Relaxed surfaces of WMo2Se2S4 (Cmcm)

Miller indices refer to the conventional cell with roughly a = 9.5 Å, b = 5.5 Å, c = 12.3 Å. A slab's termination, or an adsorbate's site, needn't be the most stable one. Unless it was free, the lattice is the bulk crystal's, which may come from another functional.

A (001) slab (4 Mo, 8 S, 4 Se and 2 W atoms), relaxed in r2SCAN+rVV10:
18
Lattice="5.569 0 0 2.7832 4.8237 0 0 0 24.4454" pbc="T T F"
Se 3.7 3.236 7.361
S 3.703 0.027 7.486
S 6.478 1.63 7.486
Mo 1.863 0.057 9.035
W 4.648 1.595 9.039
Mo 7.371 3.239 9.035
S 3.701 0.025 10.589
S 6.481 1.63 10.589
Se 3.698 3.239 10.71
Se 4.654 1.584 13.735
S 1.871 3.194 13.856
S 4.651 4.799 13.856
Mo 0.981 1.585 15.41
W 3.704 3.229 15.407
Mo 6.489 4.766 15.41
S 1.874 3.194 16.959
S 4.649 4.796 16.959
Se 4.652 1.588 17.084
